Relaxed structures: P6/mmm BaAg5(11-21) on P21/m Pt6Si5(001)

2 cells of BaAg5(11-21) on 5 of Pt6Si5(001), with [2-1-1-3] along [1-10]; the film is strained by +4.3% and −4.4% in the plane and +0.4% along its normal. The learned potential PET-MAD placed the film on the substrate, for up to three pairs of terminations. DFT then relaxed up to 6 Å on each side of the interface, with the rest of the substrate held and the rest of the film rigid, and the same atoms of each slab alone.

The interface (50 Ag, 10 Ba, 60 Pt and 50 Si atoms), relaxed in r2SCAN+rVV10:
170
Lattice="3.5181 6.1741 0 -14.0724 6.1741 0 0 0 40.32" pbc="T T F"
Pt -7.912 4.612 7.219
Pt -4.394 4.612 7.219
Pt -0.876 4.612 7.219
Pt -11.43 10.786 7.219
Pt -7.912 10.786 7.219
Si -0.875 0.788 7.341
Si -11.429 6.962 7.341
Si -7.911 6.962 7.341
Si -4.393 6.962 7.341
Si -0.875 6.962 7.341
Pt -2.635 2.346 7.384
Pt 0.883 2.346 7.384
Pt -9.671 8.52 7.384
Pt -6.153 8.52 7.384
Pt -2.635 8.52 7.384
Si -9.672 4.36 8.757
Si -6.154 4.36 8.757
Si -2.636 4.36 8.757
Si 0.882 4.36 8.757
Si -9.672 10.534 8.757
Si -2.639 1.571 9.592
Si 0.879 1.571 9.592
Si -9.675 7.745 9.592
Si -6.157 7.745 9.592
Si -2.639 7.745 9.592
Pt -11.436 5.979 9.682
Pt -7.918 5.979 9.682
Pt -4.4 5.979 9.682
Pt -0.882 5.979 9.682
Pt 2.636 5.979 9.682
Pt -9.675 4.264 11.191
Pt -6.157 4.264 11.191
Pt -2.639 4.264 11.191
Pt 0.879 4.264 11.191
Pt -9.675 10.438 11.191
Pt -4.399 1.985 11.265
Pt -0.881 1.985 11.265
Pt -11.436 8.159 11.265
Pt -7.918 8.159 11.265
Pt -4.399 8.159 11.265
Si -11.434 5.726 12.113
Si -7.916 5.726 12.113
Si -4.398 5.726 12.113
Si -0.88 5.726 12.113
Si 2.639 5.726 12.113
Si -2.639 2.625 12.972
Si 0.879 2.625 12.972
Si -9.675 8.799 12.972
Si -6.157 8.799 12.972
Si -2.639 8.799 12.972
Pt -9.675 4.956 13.936
Pt -6.157 4.956 13.936
Pt -2.639 4.956 13.936
Pt 0.879 4.956 13.936
Pt -9.675 11.13 13.936
Pt -0.879 1.218 13.985
Pt -11.434 7.393 13.985
Pt -7.916 7.393 13.985
Pt -4.398 7.393 13.985
Pt -0.879 7.393 13.985
Si -7.916 3.55 14.95
Si -4.398 3.55 14.95
Si -0.879 3.549 14.95
Si -11.434 9.724 14.95
Si -7.916 9.724 14.95
Si -13.193 6.623 15.808
Si -9.675 6.623 15.808
Si -6.157 6.623 15.808
Si -2.639 6.623 15.808
Si 0.88 6.623 15.808
Pt -2.607 4.21 16.642
Pt -9.693 10.392 16.641
Pt -0.868 1.903 16.711
Pt -6.196 4.188 16.653
Pt 0.905 4.224 16.655
Pt -11.43 8.082 16.731
Pt -7.909 8.078 16.708
Pt -4.41 8.064 16.728
Pt -0.885 8.092 16.742
Pt -6.112 10.379 16.652
Si -7.922 10.773 18.216
Si -4.399 4.406 18.258
Si -0.868 4.578 18.291
Pt -13.188 6.403 18.258
Pt -9.692 6.391 18.258
Pt -6.151 6.357 18.256
Pt -2.681 6.397 18.263
Pt 0.879 6.41 18.28
Si -11.423 10.748 18.308
Si -7.937 4.567 18.352
Si -0.881 1.829 19.113
Si -7.886 7.914 19.106
Si -4.446 7.955 19.138
Si -0.901 7.849 19.228
Si -11.411 7.976 19.177
Si -2.675 5.252 20.438
Pt -7.859 9.928 20.398
Pt -4.424 3.665 20.506
Pt -0.879 3.791 20.53
Si -6.222 5.237 20.478
Pt -11.391 9.975 20.523
Pt -7.971 3.725 20.592
Si -9.667 5.322 20.615
Si 0.905 5.323 20.586
Si -9.617 11.492 20.564
Pt 0.836 1.48 20.713
Pt -9.584 7.627 20.742
Pt -6.182 7.578 20.749
Pt -2.555 1.475 20.782
Pt -2.742 7.599 20.791
Ag -4.351 5.706 22.372
Ag -11.36 8.372 22.692
Ag 0.045 3.004 23.016
Ag -2.883 3.209 22.989
Ag -5.862 3.31 22.954
Ag -7.066 6.197 22.999
Ag 2.217 4.885 23.112
Ag -4.796 8.234 23.061
Ag -9.859 6.192 23.203
Ag -13.007 6.287 23.18
Ba -1.058 6.317 23.19
Ba -8.186 9.367 23.328
Ag -1.39 1.18 24.386
Ag -8.255 4.307 24.559
Ag -3.754 2.28 25.613
Ag -1.386 3.725 25.566
Ag 0.941 5.243 25.641
Ba -4.948 5.295 25.583
Ag -3.126 8.369 25.56
Ag -10.252 11.437 25.624
Ag -10.808 5.359 25.658
Ag -8.399 6.822 25.651
Ba -12.133 8.342 25.749
Ag -6.048 8.336 25.656
Ag -1.513 6.294 26.851
Ag -8.541 9.375 26.883
Ba -1.667 1.11 28.071
Ag -5.192 2.655 28.072
Ba -8.704 4.197 28.071
Ag -2.861 4.191 28.063
Ag 0.084 4.199 28.074
Ag -12.228 5.743 28.072
Ag -9.897 7.278 28.063
Ag -6.952 7.286 28.074
Ag -4.001 7.291 28.085
Ag -11.038 10.378 28.085
Ag -5.272 5.192 29.315
Ag -12.309 8.279 29.315
Ag -6.664 3.149 30.464
Ag -3.724 3.061 30.541
Ag 1.587 4.62 30.521
Ag -10.76 6.148 30.541
Ag -13.701 6.236 30.464
Ba -1.942 6.15 30.496
Ag -5.45 7.707 30.521
Ba -8.978 9.237 30.496
Ag -0.686 3.024 30.55
Ag -7.723 6.111 30.55
Ag -2.055 0.97 31.769
Ag -9.091 4.057 31.769
Ag -3.857 8.099 32.846
Ag -10.893 11.186 32.846
Ag -2.222 3.543 32.89
Ag 0.049 5.105 32.91
Ag -9.259 6.63 32.89
Ag -6.988 8.193 32.91
Ag -1.016 7.925 32.994
Ag -8.052 11.012 32.994
Ba -5.609 5.041 33.124
Ba -12.645 8.128 33.124

The strained slab of P6/mmm BaAg5(11-21) alone (50 Ag and 10 Ba atoms), relaxed in r2SCAN+rVV10:
60
Lattice="3.5181 6.1741 0 -14.0724 6.1741 0 0 0 24" pbc="T T F"
Ag -4.45 5.407 6.571
Ag -11.483 8.496 6.57
Ba -1.093 6.391 7.131
Ba -8.124 9.48 7.122
Ag 0.046 3.218 7.464
Ag -5.902 3.313 7.492
Ag -6.994 6.304 7.463
Ag -12.932 6.399 7.495
Ag -2.914 3.361 7.572
Ag 2.371 4.815 7.568
Ag -9.947 6.45 7.571
Ag -4.667 7.899 7.57
Ag -1.336 1.187 8.676
Ag -8.374 4.273 8.677
Ag -3.782 2.101 9.911
Ag -1.434 3.709 9.927
Ag -10.821 5.187 9.908
Ba -4.926 5.287 9.865
Ag 0.805 5.317 9.869
Ag -8.472 6.795 9.929
Ba -11.958 8.376 9.864
Ag -6.234 8.404 9.869
Ag -3.189 8.373 9.949
Ag -10.226 11.461 9.95
Ag -1.597 6.225 11.144
Ag -8.633 9.312 11.147
Ba -1.689 1.04 12.365
Ag -5.213 2.586 12.366
Ba -8.725 4.127 12.365
Ag -2.883 4.121 12.358
Ag 0.063 4.129 12.368
Ag -12.249 5.673 12.366
Ag -9.919 7.208 12.358
Ag -6.973 7.216 12.368
Ag -4.023 7.221 12.379
Ag -11.059 10.308 12.379
Ag -5.294 5.122 13.61
Ag -12.33 8.209 13.61
Ag -3.745 2.991 14.835
Ag -0.708 2.954 14.844
Ag -6.686 3.079 14.758
Ag 1.565 4.55 14.816
Ag -7.744 6.041 14.844
Ag -10.781 6.078 14.835
Ba -1.964 6.08 14.791
Ag -13.722 6.166 14.758
Ag -5.471 7.637 14.816
Ba -9 9.168 14.791
Ag 1.442 7.074 16.063
Ag -5.594 10.161 16.063
Ag -3.878 8.029 17.14
Ag -10.915 11.116 17.14
Ag -2.244 3.473 17.184
Ag 0.027 5.035 17.205
Ag -9.28 6.56 17.184
Ag -7.009 8.123 17.205
Ag -1.037 7.855 17.288
Ag -8.073 10.942 17.288
Ba -5.631 4.971 17.419
Ba -12.667 8.058 17.419

The interface (50 Ag, 10 Ba, 60 Pt and 50 Si atoms), relaxed in r2SCAN+rVV10:
170
Lattice="3.5181 6.1741 0 -14.0724 6.1741 0 0 0 40.32" pbc="T T F"
Pt -7.912 4.612 6.93
Pt -4.394 4.612 6.93
Pt -0.876 4.612 6.93
Pt -11.43 10.786 6.93
Pt -7.912 10.786 6.93
Si -0.875 0.788 7.052
Pt -2.635 2.346 7.095
Pt 0.883 2.346 7.095
Si -11.429 6.962 7.052
Si -7.911 6.962 7.052
Si -4.393 6.962 7.052
Si -0.875 6.962 7.052
Pt -9.671 8.52 7.095
Pt -6.153 8.52 7.095
Pt -2.635 8.52 7.095
Si -9.672 4.36 8.468
Si -6.154 4.36 8.468
Si -2.636 4.36 8.468
Si 0.882 4.36 8.468
Si -9.672 10.534 8.468
Si -2.639 1.571 9.303
Si 0.879 1.571 9.303
Si -9.675 7.745 9.303
Si -6.157 7.745 9.303
Si -2.639 7.745 9.303
Pt -11.436 5.979 9.393
Pt -7.918 5.979 9.393
Pt -4.4 5.979 9.393
Pt -0.882 5.979 9.393
Pt 2.636 5.979 9.393
Pt -9.675 4.264 10.902
Pt -6.157 4.264 10.902
Pt -2.639 4.264 10.902
Pt 0.879 4.264 10.902
Pt -9.675 10.438 10.902
Pt -4.399 1.985 10.976
Pt -0.881 1.985 10.976
Pt -11.436 8.159 10.976
Pt -7.918 8.159 10.976
Pt -4.399 8.159 10.976
Si -11.434 5.726 11.824
Si -7.916 5.726 11.824
Si -4.398 5.726 11.824
Si -0.88 5.726 11.824
Si 2.639 5.726 11.824
Si -2.639 2.625 12.683
Si 0.879 2.625 12.683
Si -9.675 8.799 12.683
Si -6.157 8.799 12.683
Si -2.639 8.799 12.683
Pt -9.675 4.956 13.647
Pt -6.157 4.956 13.647
Pt -2.639 4.956 13.647
Pt 0.879 4.956 13.647
Pt -9.675 11.13 13.647
Pt -0.879 1.218 13.696
Pt -11.434 7.393 13.696
Pt -7.916 7.393 13.696
Pt -4.398 7.393 13.696
Pt -0.879 7.393 13.696
Si -7.916 3.55 14.661
Si -4.398 3.55 14.661
Si -0.879 3.549 14.661
Si -11.434 9.724 14.661
Si -7.916 9.724 14.661
Si -13.193 6.623 15.519
Si -9.675 6.623 15.519
Si -6.157 6.623 15.519
Si -2.639 6.623 15.519
Si 0.88 6.623 15.519
Pt -2.598 4.181 16.349
Pt -0.867 1.911 16.426
Pt -9.63 4.227 16.358
Pt -6.177 4.23 16.371
Pt 0.881 4.224 16.356
Pt -11.411 8.081 16.416
Pt -4.416 8.071 16.447
Pt -0.891 8.086 16.444
Pt -9.686 10.386 16.356
Pt -7.917 8.09 16.451
Pt -13.17 6.434 17.924
Pt -2.684 6.353 17.948
Si -7.923 4.522 18.047
Si -4.401 4.515 17.964
Si -0.862 4.6 18.016
Pt -9.687 6.373 18.018
Pt -6.19 6.399 18.033
Pt 0.889 6.413 17.974
Si -7.904 10.591 17.96
Si -11.448 10.753 17.99
Si -0.845 1.838 18.836
Si -11.396 8.005 18.81
Si -7.954 7.887 18.947
Si -4.448 7.948 18.891
Si -0.876 7.914 18.867
Si -9.657 11.476 19.988
Pt -4.394 3.714 20.214
Pt -0.797 3.809 20.248
Si -2.643 5.243 20.217
Si -6.151 5.266 20.249
Pt -7.968 9.896 20.243
Pt -11.401 9.963 20.229
Pt -7.947 3.718 20.281
Si -9.757 5.26 20.334
Si 0.953 5.371 20.34
Pt -2.572 1.527 20.425
Pt -2.65 7.596 20.406
Pt -13.126 7.663 20.399
Pt -9.796 7.575 20.524
Pt -6.16 7.615 20.593
Ag -7.88 5.907 22.166
Ag -4.333 6.05 22.239
Ag -1.517 5.623 22.506
Ag -0.538 2.437 22.605
Ag -6.204 9.975 22.598
Ag -11.62 8.602 22.656
Ag -8.678 8.636 22.727
Ba -5.959 2.978 23.023
Ag 0.693 7.135 22.978
Ba -9.709 11.784 22.989
Ag -6.229 7.497 23.73
Ag 0.776 4.479 23.91
Ag -3.778 6.628 24.978
Ba -2.527 3.586 25.099
Ba -9.577 6.519 25.052
Ag -4.953 9.603 25.13
Ag 0.873 1.985 25.164
Ag -0.908 6.59 25.17
Ag 2.07 6.571 25.241
Ag -10.81 9.589 25.152
Ag -7.84 9.628 25.167
Ag -6.193 5.218 25.27
Ag -2.531 8.676 26.435
Ag -9.549 11.744 26.433
Ag -0.596 1.493 27.595
Ag -7.633 4.58 27.595
Ag -4.687 4.588 27.585
Ba 1.156 4.582 27.592
Ag -2.356 6.124 27.593
Ag -11.723 7.676 27.585
Ba -5.881 7.669 27.592
Ag -0.029 7.662 27.606
Ag -9.393 9.211 27.593
Ag -7.065 10.749 27.606
Ag -2.256 3.591 28.827
Ag -9.293 6.678 28.827
Ag -2.08 1.067 30.031
Ba -5.588 2.633 30.035
Ag -9.116 4.154 30.031
Ag -0.904 5.648 30.022
Ba -12.624 5.72 30.035
Ag -3.839 5.722 30.022
Ag -7.941 8.735 30.022
Ag -10.875 8.809 30.022
Ag 0.177 2.665 30.067
Ag -6.859 5.752 30.067
Ag 1.511 4.73 31.3
Ag -5.525 7.817 31.3
Ag -5.326 5.277 32.415
Ag -0.061 6.882 32.401
Ag -12.362 8.364 32.415
Ag -7.097 9.969 32.401
Ag -0.583 0.583 32.469
Ag -7.619 3.67 32.469
Ag -3.054 6.872 32.463
Ag -10.091 9.959 32.463
Ba -1.8 3.75 32.739
Ba -8.836 6.837 32.739
Ag -5.093 2.771 33.386
Ag -12.129 5.858 33.386

The strained slab of P6/mmm BaAg5(11-21) alone (50 Ag and 10 Ba atoms), relaxed in r2SCAN+rVV10:
60
Lattice="3.5181 6.1741 0 -14.0724 6.1741 0 0 0 24" pbc="T T F"
Ba -2.738 8.541 6.546
Ba -9.776 11.629 6.54
Ag -1.655 5.253 6.663
Ag -8.697 8.343 6.668
Ag -0.604 2.423 6.762
Ag -7.646 5.512 6.763
Ag 0.633 7.027 6.82
Ag -6.407 10.113 6.819
Ag -4.508 5.43 6.863
Ag -11.551 8.518 6.861
Ag 0.81 4.467 7.919
Ag -6.226 7.553 7.917
Ag 2.19 6.523 9.113
Ag -4.849 9.61 9.114
Ag 0.948 1.935 9.159
Ba -2.602 3.492 9.181
Ag -6.089 5.021 9.156
Ba -9.641 6.579 9.182
Ag -0.852 6.564 9.157
Ag -3.806 6.672 9.213
Ag -7.887 9.651 9.158
Ag -10.839 9.76 9.208
Ag -2.415 8.698 10.377
Ag -9.451 11.784 10.378
Ag -0.581 1.524 11.626
Ag -7.617 4.611 11.626
Ag -4.672 4.62 11.616
Ba 1.171 4.613 11.624
Ag -2.341 6.155 11.625
Ag -11.708 7.707 11.616
Ba -5.865 7.7 11.624
Ag -0.013 7.693 11.638
Ag -9.377 9.242 11.625
Ag -7.05 10.78 11.638
Ag -2.241 3.622 12.858
Ag -9.277 6.709 12.858
Ag -2.065 1.098 14.062
Ba -5.572 2.664 14.066
Ag 0.192 2.696 14.098
Ag -9.101 4.185 14.062
Ag -0.889 5.679 14.053
Ba -12.609 5.751 14.066
Ag -6.844 5.783 14.098
Ag -3.823 5.753 14.053
Ag -10.86 8.84 14.053
Ag -7.925 8.766 14.053
Ag 1.526 4.762 15.331
Ag -5.51 7.849 15.331
Ag -5.311 5.309 16.447
Ag -0.046 6.913 16.433
Ag -12.347 8.396 16.447
Ag -7.082 10 16.433
Ag -0.568 0.614 16.501
Ag -7.604 3.701 16.501
Ag -3.039 6.903 16.494
Ag -10.075 9.99 16.494
Ba -1.784 3.781 16.77
Ba -8.82 6.868 16.77
Ag -5.077 2.802 17.418
Ag -12.114 5.889 17.418

The interface (50 Ag, 10 Ba, 60 Pt and 50 Si atoms), relaxed in r2SCAN+rVV10:
170
Lattice="3.5181 6.1741 0 -14.0724 6.1741 0 0 0 40.32" pbc="T T F"
Si -6.152 3.258 6.784
Si -2.634 3.258 6.784
Si 0.884 3.258 6.784
Si -9.671 9.432 6.784
Si -6.152 9.432 6.784
Pt -7.911 4.916 7.369
Pt -4.393 4.916 7.369
Pt -0.875 4.916 7.369
Pt 2.643 4.916 7.369
Si -13.189 6.887 7.354
Si -9.671 6.887 7.354
Si -6.153 6.887 7.354
Si -2.635 6.887 7.354
Si 0.883 6.887 7.354
Pt -7.911 11.09 7.369
Pt -0.882 0.927 9.078
Pt -11.436 7.101 9.078
Pt -7.918 7.101 9.078
Pt -4.4 7.101 9.078
Pt -0.882 7.101 9.078
Pt -6.155 3.326 9.154
Pt -2.637 3.326 9.154
Pt 0.882 3.326 9.154
Pt -9.673 9.5 9.154
Pt -6.155 9.5 9.154
Si -7.913 4.798 9.917
Si -4.395 4.798 9.917
Si -0.877 4.798 9.917
Si 2.641 4.798 9.917
Si -7.913 10.972 9.917
Si -2.637 1.645 10.816
Si 0.881 1.645 10.816
Si -9.673 7.819 10.816
Si -6.155 7.819 10.816
Si -2.637 7.819 10.816
Pt -6.157 4.007 11.805
Pt -2.639 4.007 11.805
Pt 0.879 4.007 11.805
Pt -9.675 10.181 11.805
Pt -6.157 10.181 11.805
Pt -11.434 6.444 11.853
Pt -7.916 6.444 11.853
Pt -4.398 6.444 11.853
Pt -0.88 6.444 11.853
Pt 2.639 6.444 11.853
Si -4.398 2.601 12.818
Si -0.879 2.601 12.818
Si -11.434 8.775 12.818
Si -7.916 8.775 12.818
Si -4.398 8.775 12.818
Si -9.675 5.674 13.676
Si -6.157 5.674 13.676
Si -2.639 5.674 13.676
Si 0.879 5.674 13.676
Si -9.675 11.848 13.676
Pt -6.157 3.282 14.506
Pt -2.639 3.282 14.506
Pt 0.879 3.282 14.506
Pt -9.675 9.457 14.506
Pt -6.157 9.457 14.506
Pt -0.879 0.954 14.58
Pt -11.434 7.128 14.58
Pt -7.916 7.128 14.58
Pt -4.398 7.128 14.58
Pt -0.88 7.128 14.58
Pt -9.669 5.438 16.11
Pt -2.655 5.441 16.148
Si -11.437 9.679 16.108
Si -7.948 3.58 16.177
Si -4.385 3.565 16.155
Si -0.897 3.607 16.169
Pt -6.158 5.426 16.177
Pt 0.886 5.445 16.184
Si -7.891 9.778 16.16
Pt -9.707 11.601 16.177
Si -0.867 0.863 16.966
Si -11.435 6.909 16.99
Si -7.934 6.976 16.977
Si -4.394 6.99 16.987
Si -0.879 6.99 16.981
Pt -11.465 8.878 18.296
Pt -7.851 8.918 18.339
Pt -4.382 2.749 18.363
Pt -0.85 2.768 18.374
Si -6.183 4.267 18.404
Pt -4.44 8.901 18.396
Si 0.922 4.306 18.466
Si -9.68 10.426 18.472
Pt -9.698 6.531 18.636
Pt -13.202 6.596 18.704
Pt -6.171 6.649 18.695
Pt -2.603 6.585 18.661
Pt 0.931 6.649 18.701
Si -2.628 4.291 18.825
Si -9.663 4.264 19.071
Pt 2.632 4.831 20.245
Pt -4.583 4.951 20.24
Pt -7.688 4.931 20.3
Pt -0.675 4.873 20.298
Pt -9.686 8.598 20.412
Pt -8.133 10.969 20.371
Si -0.993 1.007 20.625
Si -0.784 7.202 20.582
Si -7.663 7.323 20.606
Si -4.659 7.334 20.606
Pt -2.655 8.611 20.599
Pt 0.874 2.436 20.682
Pt -2.69 2.715 20.739
Si -11.462 7.096 20.665
Pt -6.158 9.157 21.234
Ag 1.23 4.3 22.681
Ag -10.589 12.095 22.716
Ag -1.033 2.691 22.833
Ag -8.561 5.446 22.822
Ba -2.65 5.602 22.771
Ag -4.484 2.68 22.851
Ag -11.283 5.86 22.928
Ag -6.203 6.937 22.867
Ag -3.967 8.759 22.982
Ba -9.22 8.971 23.189
Ag -12.837 7.929 24.096
Ag -6.041 4.595 24.192
Ba 1.155 6.843 25.073
Ag -3.515 3.672 25.327
Ag -0.534 3.761 25.306
Ag -7.619 6.683 25.336
Ag -4.679 6.782 25.262
Ag -2.339 8.275 25.31
Ba -5.888 9.843 25.341
Ag -11.695 10.053 25.289
Ag -9.379 11.554 25.326
Ag -10.494 6.768 25.367
Ag -2.211 5.79 26.54
Ag -9.279 8.917 26.598
Ba -5.595 4.818 27.749
Ba -12.631 7.905 27.749
Ag -0.883 7.912 27.742
Ag -7.919 10.999 27.742
Ag -2.071 3.273 27.75
Ag 0.257 4.811 27.763
Ag -9.107 6.36 27.75
Ag -6.779 7.899 27.763
Ag -3.828 7.903 27.752
Ag -10.865 10.99 27.752
Ag 1.547 6.914 28.984
Ag -5.489 10.001 28.984
Ag -0.619 2.798 30.179
Ag -6.574 2.902 30.224
Ag -3.553 2.871 30.179
Ag 1.724 4.39 30.188
Ag -7.655 5.885 30.179
Ag -13.61 5.989 30.224
Ag -10.589 5.958 30.179
Ba -1.784 5.956 30.192
Ag -5.312 7.477 30.188
Ba -8.82 9.043 30.192
Ag -5.239 4.967 31.457
Ag -12.275 8.054 31.457
Ag -5.04 2.427 32.572
Ag -2.769 4.021 32.62
Ag 0.225 4.031 32.558
Ag -12.076 5.514 32.572
Ag -3.815 6.994 32.626
Ag -9.805 7.109 32.62
Ag -6.812 7.118 32.558
Ag -10.852 10.081 32.626
Ba -1.514 0.899 32.896
Ba -8.55 3.986 32.896
Ag -1.289 6.094 33.543
Ag -8.325 9.181 33.543
